Relaxed structures from a DFT study of the Si vacancy at the Si core of the Frank partial of vacancy type in SiC (P63mc)

They can include metastable forms and reference structures, such as a clean host or a free molecule. Learned potentials proposed many of the starting structures, and made any amorphous part.

The defect in the dipole's cell (C360Si359, charge -2, net moment 2 μB), relaxed in r2SCAN:
719
Lattice="15.9459 -19.0004 0.0069 16.0182 19.0004 0.1043 0 0 12.3107" pbc="T T T"
Si 21.268 -10.886 0.049
C 15.937 -9.074 0.038
Si 14.179 -8.365 0.032
Si 10.66 -5.57 0.023
C 21.254 -8.998 0.056
Si 19.472 -8.442 0.052
Si 24.803 -8.035 0.072
C 19.473 -6.557 0.069
C 14.192 -6.486 0.053
C 24.802 -6.167 0.075
Si 15.976 -5.932 0.067
Si 21.227 -5.88 0.077
C 16.019 -4.061 0.095
C 21.226 -4.024 0.094
C 10.707 -3.705 0.066
Si 17.781 -3.443 0.097
Si 22.963 -3.354 0.111
Si 12.544 -3.334 0.096
C 17.849 -1.569 0.125
Si 16.118 -0.935 0.137
Si 21.289 -0.937 0.133
C 21.22 0.898 0.11
Si 19.515 1.543 0.123
C 8.992 2.867 0.12
C 24.712 3.114 0.145
C 14.296 3.411 0.147
C 19.496 3.415 0.116
Si 10.736 3.749 0.149
Si 21.264 3.972 0.106
Si 16.038 4.055 0.13
C 10.693 5.607 0.114
Si 7.122 5.748 0.07
C 21.283 5.838 0.097
C 16.016 5.928 0.111
Si 23.085 6.32 0.098
Si 12.462 6.379 0.114
Si 17.779 6.565 0.103
C 7.132 7.655 0.069
C 12.472 8.255 0.096
C 17.774 8.457 0.09
Si 10.665 8.69 0.089
Si 15.998 9.076 0.09
C 10.668 10.571 0.072
C 12.685 -1.508 0.171
C 23.044 -1.503 0.167
Si 10.977 -0.867 0.225
C 16.123 0.93 0.153
Si 14.389 1.552 0.184
C 11.043 0.921 0.283
Si 9.223 1.026 0.395
Si 24.303 1.339 0.379
Si 6.358 0.229 1.23
C 8 -3.318 1.413
Si 4.462 -2.308 1.429
C 4.506 -0.359 1.357
Si 0.792 0.319 1.444
C 16.792 -16.756 1.489
C 18.625 -14.203 1.531
C 13.239 -14.039 1.523
Si 15.035 -13.494 1.53
C 9.736 -11.095 1.536
Si 13.288 -10.825 1.55
C 7.949 -8.386 1.515
Si 11.517 -8.143 1.549
C 6.169 -5.678 1.486
Si 7.972 -5.226 1.472
C 2.64 -2.908 1.458
C 6.356 2.286 1.485
Si 2.667 2.873 1.483
Si 20.41 -13.521 1.555
C 15.046 -11.571 1.553
C 20.406 -11.59 1.58
Si 18.61 -11.001 1.57
C 18.599 -9.101 1.586
C 13.268 -8.928 1.564
C 23.929 -8.749 1.609
Si 16.829 -8.46 1.582
Si 22.121 -8.311 1.602
C 16.839 -6.57 1.603
C 22.116 -6.448 1.613
C 11.519 -6.26 1.562
Si 18.604 -5.943 1.611
Si 13.336 -5.83 1.593
Si 23.87 -5.726 1.621
C 18.631 -4.071 1.632
C 13.391 -3.98 1.632
C 23.841 -3.917 1.632
Si 15.173 -3.418 1.638
Si 20.38 -3.415 1.637
Si 9.816 -3.01 1.608
Si 25.486 -2.975 1.616
C 29.111 -2.931 1.586
Si 24.197 -1.123 1.637
C 30.895 -0.309 1.563
C 25.312 0.41 1.635
Si 27.22 0.513 1.56
Si 22.178 1.516 1.599
C 27.378 2.512 1.612
Si 29.198 3.015 1.61
Si 8.04 3.31 1.633
C 8.035 5.22 1.621
C 23.939 5.657 1.649
C 18.647 5.925 1.645
Si 25.767 5.998 1.633
Si 9.782 6.101 1.645
Si 15.132 6.536 1.649
Si 20.425 6.498 1.638
C 9.804 7.985 1.631
Si 7.987 8.375 1.611
C 15.128 8.421 1.633
C 20.423 8.383 1.626
Si 24 8.721 1.629
Si 13.333 8.945 1.632
Si 18.662 9.07 1.626
C 13.321 10.841 1.615
C 18.647 10.969 1.613
Si 11.513 11.313 1.609
Si 22.206 11.411 1.612
Si 16.864 11.629 1.611
C 11.494 13.232 1.598
C 16.851 13.548 1.596
Si 13.224 14.098 1.595
Si 18.645 14.17 1.588
Si 14.975 16.755 1.574
C 15.262 -1.553 1.675
C 20.449 -1.555 1.67
Si 13.541 -0.913 1.707
Si 18.706 -0.941 1.667
C 13.566 0.929 1.735
C 18.694 0.925 1.677
Si 16.96 1.561 1.69
C 11.682 3.324 1.698
C 16.899 3.437 1.67
C 22.094 3.371 1.654
Si 23.887 3.812 1.663
Si 13.414 3.992 1.684
Si 18.65 4.049 1.658
C 13.377 5.842 1.656
C 9.949 -1.177 1.793
Si 11.828 1.51 1.795
C 8.765 -0.068 2.045
C 7.287 -0.561 2.614
Si 7.182 -2.512 2.906
Si 3.572 0.302 2.928
C 14.052 -16.697 3.041
Si 15.876 -16.106 3.039
C 8.834 -5.949 3.029
Si 5.316 -4.951 3.017
C 5.352 -3.007 2.977
C 1.736 -0.329 2.967
C 3.594 2.235 3.012
Si 5.407 2.906 3.034
C 15.92 -14.175 3.064
Si 17.715 -13.562 3.075
Si 12.388 -13.306 3.072
C 17.721 -11.64 3.101
C 12.387 -11.383 3.085
Si 15.943 -10.974 3.098
Si 21.268 -10.888 3.128
Si 10.641 -10.565 3.075
C 15.936 -9.075 3.114
C 21.254 -9.002 3.135
C 10.604 -8.671 3.081
Si 14.178 -8.367 3.108
Si 19.474 -8.44 3.13
Si 8.85 -7.85 3.054
C 19.478 -6.553 3.147
C 14.192 -6.487 3.129
Si 15.977 -5.932 3.143
Si 10.66 -5.57 3.1
C 10.706 -3.705 3.144
Si 28.177 -2.327 3.141
C 28.087 -0.276 3.116
Si 29.976 0.342 3.126
C 5.39 4.871 3.086
Si 7.122 5.747 3.147
C 7.133 7.654 3.148
Si 14.18 11.553 3.148
Si 19.543 11.582 3.149
C 14.156 13.482 3.131
C 19.535 13.501 3.13
Si 15.934 14.185 3.13
C 15.916 16.109 3.111
Si 17.734 16.747 3.098
Si 24.806 -8.044 3.153
C 24.807 -6.182 3.155
Si 21.235 -5.874 3.153
Si 26.525 -5.253 3.155
C 16.019 -4.061 3.171
C 21.245 -4.01 3.167
Si 17.78 -3.442 3.173
Si 12.543 -3.334 3.174
Si 22.991 -3.333 3.167
C 26.489 -3.328 3.153
C 17.844 -1.569 3.196
C 12.683 -1.508 3.248
C 23.149 -1.436 3.18
Si 16.115 -0.936 3.212
Si 21.358 -0.917 3.185
C 16.122 0.93 3.231
C 21.336 0.917 3.198
Si 24.612 1.218 3.215
Si 19.573 1.546 3.205
C 8.992 2.867 3.197
C 24.71 3.07 3.187
Si 26.57 3.304 3.178
C 14.297 3.411 3.226
C 19.499 3.417 3.198
Si 10.736 3.749 3.226
Si 21.257 3.985 3.193
Si 16.039 4.055 3.21
C 26.606 5.243 3.169
C 10.694 5.607 3.192
C 21.282 5.85 3.181
C 16.017 5.928 3.19
Si 23.08 6.338 3.177
Si 12.463 6.377 3.192
Si 17.78 6.565 3.183
C 23.078 8.212 3.168
C 12.474 8.253 3.174
C 17.775 8.457 3.169
Si 10.668 8.687 3.168
Si 21.326 8.951 3.165
Si 15.998 9.076 3.169
C 10.672 10.567 3.152
C 21.307 10.843 3.153
C 15.981 10.975 3.153
Si 10.976 -0.867 3.303
Si 14.389 1.552 3.262
C 11.042 0.921 3.36
Si 9.222 1.027 3.473
Si 6.357 0.229 4.306
C 4.503 -0.359 4.432
Si 7.971 -5.226 4.549
C 7.999 -3.318 4.49
C 2.638 -2.907 4.534
Si 4.461 -2.308 4.505
Si 0.802 0.315 4.521
C 16.792 -16.757 4.57
C 18.625 -14.203 4.608
C 13.239 -14.038 4.606
Si 15.033 -13.495 4.611
Si 20.409 -13.521 4.633
C 15.047 -11.57 4.632
C 9.732 -11.081 4.607
Si 18.61 -11.001 4.646
Si 13.289 -10.823 4.628
C 13.268 -8.926 4.639
C 7.947 -8.384 4.594
Si 11.516 -8.145 4.626
C 11.518 -6.261 4.639
C 6.168 -5.677 4.564
C 30.942 -0.314 4.644
C 6.355 2.286 4.563
Si 2.664 2.873 4.562
C 20.406 -11.59 4.658
C 18.599 -9.101 4.662
C 23.929 -8.749 4.69
Si 16.829 -8.459 4.658
Si 22.121 -8.311 4.679
C 16.84 -6.569 4.678
C 22.117 -6.447 4.69
Si 18.605 -5.943 4.687
Si 13.336 -5.831 4.669
Si 23.872 -5.723 4.691
C 18.633 -4.07 4.705
C 13.39 -3.981 4.708
C 23.843 -3.914 4.695
Si 15.172 -3.418 4.714
Si 20.384 -3.413 4.702
Si 9.815 -3.01 4.686
Si 25.493 -2.973 4.701
C 29.134 -2.977 4.66
C 20.456 -1.553 4.704
Si 24.209 -1.115 4.727
Si 18.712 -0.941 4.724
C 18.707 0.924 4.742
C 27.383 2.51 4.715
Si 29.194 3.009 4.705
Si 8.04 3.31 4.711
C 16.903 3.437 4.75
C 22.102 3.362 4.726
Si 23.892 3.814 4.715
Si 18.655 4.047 4.74
C 8.035 5.22 4.699
C 23.939 5.661 4.703
C 13.377 5.842 4.734
C 18.649 5.924 4.725
Si 25.764 6.017 4.709
Si 9.782 6.102 4.723
Si 15.132 6.536 4.727
Si 20.428 6.496 4.722
C 9.804 7.985 4.709
Si 7.988 8.376 4.69
C 15.128 8.421 4.711
C 20.424 8.383 4.708
Si 23.999 8.724 4.707
Si 13.334 8.946 4.71
Si 18.663 9.07 4.706
C 13.323 10.843 4.693
C 18.647 10.969 4.691
Si 11.514 11.313 4.694
Si 22.206 11.412 4.69
Si 16.864 11.629 4.689
C 11.498 13.228 4.691
C 16.849 13.548 4.671
Si 13.232 14.088 4.671
Si 18.643 14.17 4.664
Si 14.983 16.75 4.652
C 15.261 -1.554 4.75
Si 13.54 -0.914 4.784
C 25.353 0.402 4.757
Si 27.271 0.483 4.77
C 13.565 0.928 4.812
Si 22.221 1.506 4.791
Si 16.968 1.561 4.759
C 11.682 3.324 4.776
Si 13.414 3.992 4.762
C 9.948 -1.177 4.871
Si 11.827 1.51 4.873
C 8.764 -0.068 5.122
C 7.286 -0.56 5.691
Si 7.181 -2.511 5.984
C 1.746 -0.329 6.047
Si 3.574 0.302 6.006
C 14.042 -16.709 6.126
Si 15.862 -16.112 6.12
C 15.922 -14.175 6.142
Si 8.85 -7.849 6.132
C 8.833 -5.948 6.107
Si 5.315 -4.95 6.095
C 5.351 -3.006 6.055
C 28.241 -0.423 6.088
Si 24.395 1.337 6.056
C 3.596 2.236 6.089
Si 5.407 2.907 6.112
Si 17.714 -13.562 6.151
Si 12.386 -13.295 6.153
C 17.723 -11.64 6.178
C 12.391 -11.37 6.164
Si 15.947 -10.97 6.174
Si 21.268 -10.886 6.206
Si 10.641 -10.565 6.152
C 15.937 -9.072 6.189
C 21.254 -8.998 6.214
C 10.604 -8.669 6.159
Si 14.178 -8.364 6.183
Si 19.472 -8.441 6.207
Si 24.805 -8.033 6.232
C 19.474 -6.556 6.224
C 14.192 -6.485 6.205
C 24.806 -6.166 6.234
Si 15.977 -5.932 6.219
Si 21.23 -5.877 6.228
Si 10.66 -5.571 6.178
Si 26.522 -5.226 6.241
C 16.019 -4.061 6.247
C 21.232 -4.02 6.239
C 10.706 -3.705 6.221
Si 17.781 -3.443 6.246
Si 22.971 -3.348 6.224
C 26.488 -3.293 6.244
Si 28.21 -2.305 6.206
C 23.065 -1.491 6.202
Si 21.306 -0.937 6.242
Si 29.962 0.311 6.21
C 24.715 3.128 6.229
C 5.39 4.872 6.164
C 26.598 5.292 6.228
Si 7.122 5.748 6.225
C 7.133 7.655 6.226
C 23.083 8.199 6.247
C 17.774 8.457 6.247
Si 10.666 8.691 6.247
Si 21.33 8.947 6.245
Si 15.998 9.076 6.247
C 10.669 10.571 6.233
C 21.309 10.841 6.231
C 15.981 10.976 6.231
Si 14.181 11.556 6.229
Si 19.544 11.581 6.227
C 14.158 13.483 6.215
C 19.534 13.501 6.207
Si 15.936 14.184 6.209
C 15.923 16.106 6.191
Si 17.737 16.748 6.176
Si 12.544 -3.335 6.251
C 17.849 -1.57 6.262
C 12.684 -1.509 6.326
Si 16.118 -0.936 6.284
C 16.124 0.929 6.302
C 21.265 0.898 6.296
Si 19.543 1.541 6.29
Si 14.39 1.552 6.336
C 8.992 2.867 6.275
Si 26.57 3.342 6.275
C 14.297 3.411 6.303
C 19.507 3.413 6.28
Si 10.736 3.749 6.304
Si 21.278 3.963 6.277
Si 16.039 4.055 6.287
C 10.693 5.608 6.27
C 21.289 5.833 6.265
C 16.016 5.928 6.268
Si 23.09 6.316 6.257
Si 12.462 6.379 6.269
Si 17.78 6.565 6.261
C 12.473 8.256 6.252
Si 10.976 -0.867 6.38
C 11.041 0.921 6.437
Si 9.221 1.026 6.55
Si 6.357 0.229 7.385
C 4.504 -0.359 7.512
C 16.797 -16.757 7.645
C 6.168 -5.677 7.641
Si 7.971 -5.225 7.627
C 7.999 -3.318 7.568
C 2.639 -2.907 7.614
Si 4.461 -2.308 7.584
Si 0.812 0.315 7.599
C 6.356 2.286 7.641
Si 2.667 2.874 7.637
C 18.627 -14.201 7.686
C 13.26 -14.009 7.681
Si 15.038 -13.482 7.684
Si 20.41 -13.52 7.71
C 15.057 -11.557 7.709
C 20.407 -11.589 7.736
C 9.73 -11.079 7.689
Si 18.61 -11.001 7.723
Si 13.296 -10.815 7.703
C 18.597 -9.102 7.74
C 13.27 -8.919 7.717
Si 16.828 -8.46 7.736
C 7.947 -8.385 7.671
Si 11.516 -8.144 7.704
C 11.518 -6.26 7.717
Si 13.336 -5.831 7.747
C 29.143 -2.962 7.748
C 30.964 -0.321 7.72
Si 18.644 14.17 7.743
Si 14.993 16.748 7.733
C 23.929 -8.743 7.768
Si 22.124 -8.301 7.756
C 16.836 -6.571 7.756
C 22.123 -6.432 7.767
Si 18.601 -5.947 7.764
Si 23.879 -5.686 7.767
C 18.626 -4.076 7.783
C 13.391 -3.981 7.786
C 23.853 -3.861 7.772
Si 15.174 -3.419 7.791
Si 20.375 -3.426 7.78
Si 9.816 -3.01 7.764
Si 25.484 -2.836 7.77
C 15.266 -1.554 7.826
C 20.435 -1.567 7.784
Si 23.939 -1.067 7.796
Si 18.697 -0.946 7.803
C 24.01 0.756 7.808
C 18.682 0.919 7.824
Si 22.187 1.435 7.832
Si 16.954 1.559 7.84
C 27.34 2.747 7.794
Si 29.135 3.01 7.769
Si 8.04 3.31 7.789
C 22.136 3.299 7.813
C 16.901 3.436 7.827
Si 23.929 3.763 7.811
Si 13.413 3.992 7.839
Si 18.654 4.047 7.815
C 8.035 5.221 7.776
C 23.945 5.629 7.795
C 13.375 5.843 7.811
C 18.649 5.923 7.802
Si 25.767 6.021 7.785
Si 9.781 6.103 7.801
Si 15.13 6.538 7.804
Si 20.43 6.491 7.798
C 9.802 7.986 7.787
Si 7.987 8.38 7.768
C 15.126 8.423 7.788
C 20.425 8.378 7.785
Si 24 8.722 7.785
Si 13.332 8.95 7.787
Si 18.664 9.069 7.783
C 13.321 10.847 7.772
C 18.648 10.968 7.769
Si 11.512 11.323 7.772
Si 22.206 11.412 7.768
Si 16.865 11.63 7.767
C 11.497 13.242 7.771
C 16.851 13.548 7.752
Si 13.235 14.098 7.755
C 9.949 -1.177 7.949
Si 13.542 -0.914 7.86
C 13.565 0.928 7.887
Si 11.827 1.509 7.949
C 11.681 3.324 7.853
C 8.765 -0.068 8.2
C 7.287 -0.56 8.769
C 5.351 -3.006 9.133
Si 7.182 -2.511 9.062
C 1.744 -0.328 9.131
Si 3.574 0.303 9.087
C 14.054 -16.699 9.187
Si 15.87 -16.103 9.185
C 15.926 -14.17 9.218
Si 17.716 -13.56 9.229
Si 12.398 -13.274 9.215
C 12.399 -11.357 9.24
Si 10.641 -10.566 9.234
C 10.603 -8.67 9.239
Si 8.85 -7.85 9.209
C 8.834 -5.948 9.184
Si 5.316 -4.95 9.173
Si 30.018 0.329 9.248
C 3.597 2.237 9.167
Si 5.408 2.907 9.189
C 5.39 4.872 9.241
C 17.724 -11.638 9.257
Si 15.948 -10.967 9.251
Si 21.268 -10.884 9.283
C 15.937 -9.071 9.27
C 21.255 -8.994 9.29
Si 14.178 -8.364 9.263
Si 19.47 -8.443 9.285
Si 24.802 -8.023 9.307
C 19.47 -6.56 9.302
C 14.191 -6.485 9.285
C 24.801 -6.149 9.311
Si 15.976 -5.933 9.298
Si 21.224 -5.884 9.307
Si 10.66 -5.57 9.256
Si 26.513 -5.203 9.309
C 16.018 -4.062 9.326
C 21.217 -4.035 9.321
C 10.707 -3.705 9.299
Si 17.78 -3.445 9.327
Si 22.951 -3.369 9.318
Si 12.545 -3.335 9.329
C 26.471 -3.244 9.312
Si 28.217 -2.309 9.286
C 17.848 -1.572 9.348
C 22.991 -1.546 9.333
Si 21.268 -0.962 9.339
C 21.273 0.881 9.348
Si 26.592 3.432 9.283
Si 21.283 3.95 9.346
C 26.609 5.34 9.342
C 10.693 5.608 9.347
Si 7.121 5.749 9.303
C 21.291 5.823 9.335
C 16.015 5.929 9.345
Si 23.092 6.312 9.332
Si 12.461 6.38 9.347
Si 17.779 6.565 9.337
C 7.132 7.656 9.303
C 23.083 8.196 9.325
C 12.471 8.258 9.33
C 17.774 8.457 9.323
Si 10.663 8.693 9.323
Si 21.331 8.946 9.32
Si 15.997 9.077 9.324
C 10.665 10.575 9.308
C 21.309 10.84 9.308
C 15.981 10.976 9.309
Si 14.181 11.557 9.308
Si 19.544 11.581 9.304
C 14.159 13.486 9.297
C 19.535 13.501 9.286
Si 15.938 14.185 9.29
C 15.924 16.108 9.276
Si 17.738 16.749 9.258
C 12.687 -1.509 9.404
Si 16.117 -0.937 9.365
C 28.309 -0.412 9.355
C 16.113 0.928 9.381
Si 19.537 1.538 9.354
Si 14.384 1.551 9.414
C 8.992 2.867 9.353
C 24.764 3.118 9.366
C 14.295 3.411 9.38
C 19.508 3.41 9.352
Si 10.736 3.749 9.382
Si 16.036 4.056 9.363
Si 10.978 -0.867 9.458
C 11.043 0.921 9.515
Si 24.911 1.266 9.451
Si 9.223 1.026 9.628
Si 6.358 0.229 10.463
Si 27.23 0.624 10.474
C 8 -3.318 10.646
C 4.504 -0.359 10.591
C 16.796 -16.753 10.721
C 7.946 -8.385 10.749
C 6.168 -5.677 10.719
Si 7.972 -5.225 10.704
C 2.64 -2.907 10.693
Si 4.462 -2.308 10.663
Si 0.81 0.32 10.687
C 6.356 2.286 10.718
Si 2.668 2.875 10.715
C 18.627 -14.2 10.764
C 13.249 -14.021 10.753
Si 15.04 -13.485 10.759
Si 20.41 -13.519 10.788
C 15.052 -11.563 10.786
C 20.407 -11.588 10.813
C 9.729 -11.079 10.777
Si 18.61 -11.001 10.802
Si 13.293 -10.816 10.782
C 18.597 -9.102 10.819
C 13.269 -8.922 10.799
C 23.929 -8.743 10.842
Si 16.828 -8.46 10.815
Si 22.124 -8.302 10.835
Si 11.516 -8.144 10.783
C 16.836 -6.571 10.836
C 22.122 -6.432 10.847
C 11.518 -6.26 10.796
Si 18.601 -5.947 10.843
Si 13.336 -5.831 10.826
Si 9.816 -3.01 10.841
C 29.132 -2.964 10.836
Si 25.466 -2.838 10.849
C 30.949 -0.309 10.811
C 27.391 2.584 10.82
Si 29.207 3.034 10.83
Si 7.987 8.379 10.843
C 13.32 10.847 10.849
C 18.648 10.968 10.846
Si 11.511 11.321 10.842
Si 22.206 11.412 10.845
Si 16.864 11.629 10.845
C 11.495 13.24 10.833
C 16.851 13.548 10.831
Si 13.232 14.093 10.837
Si 18.645 14.17 10.822
Si 14.987 16.753 10.814
Si 23.877 -5.687 10.853
C 18.625 -4.076 10.864
C 13.392 -3.981 10.865
C 23.845 -3.86 10.865
Si 15.174 -3.419 10.871
Si 20.374 -3.426 10.867
C 15.266 -1.554 10.908
C 20.432 -1.567 10.893
Si 23.899 -1.058 10.889
Si 13.543 -0.914 10.94
Si 18.695 -0.946 10.893
C 18.677 0.92 10.892
Si 22.125 1.442 10.89
Si 16.95 1.56 10.912
Si 8.04 3.31 10.866
C 11.681 3.324 10.931
C 22.12 3.306 10.889
C 16.898 3.437 10.901
Si 23.913 3.773 10.886
Si 13.413 3.992 10.916
Si 18.651 4.047 10.888
C 8.035 5.221 10.853
C 23.939 5.635 10.878
C 13.375 5.843 10.888
C 18.648 5.924 10.876
Si 25.76 6.023 10.871
Si 9.781 6.102 10.878
Si 15.13 6.537 10.881
Si 20.428 6.492 10.868
C 9.802 7.986 10.864
C 15.126 8.423 10.866
C 20.425 8.379 10.859
Si 23.998 8.722 10.864
Si 13.332 8.949 10.865
Si 18.663 9.069 10.859
C 9.95 -1.177 11.026
C 23.882 0.765 10.96
C 13.565 0.928 10.968
Si 11.827 1.509 11.028
C 8.766 -0.068 11.278
C 7.288 -0.56 11.847
Si 7.183 -2.511 12.14
C 5.352 -3.006 12.211
C 1.742 -0.328 12.211
Si 3.575 0.302 12.166
C 3.596 2.236 12.245
C 14.053 -16.689 12.265
Si 15.879 -16.103 12.266
C 15.922 -14.173 12.296
Si 17.716 -13.56 12.307
Si 12.389 -13.3 12.295
C 17.722 -11.639 12.335
C 12.388 -11.378 12.316
Si 15.945 -10.972 12.33
Si 10.641 -10.564 12.312
C 10.605 -8.67 12.317
Si 8.85 -7.849 12.286
C 8.834 -5.949 12.262
Si 5.317 -4.951 12.25
Si 28.159 -2.309 12.346
C 28.027 -0.26 12.284
Si 29.958 0.355 12.318
Si 5.408 2.907 12.267
C 5.39 4.872 12.319
Si 17.737 16.748 12.336
Si 26.515 -5.233 12.374
C 26.469 -3.295 12.369
Si 26.56 3.313 12.39
C 26.608 5.25 12.4
C 23.08 8.2 12.403
Si 21.328 8.948 12.397
C 21.308 10.841 12.385
C 15.98 10.975 12.387
Si 14.18 11.555 12.386
Si 19.544 11.581 12.382
C 14.157 13.485 12.375
C 19.536 13.501 12.363
Si 15.936 14.185 12.368
C 15.919 16.109 12.353
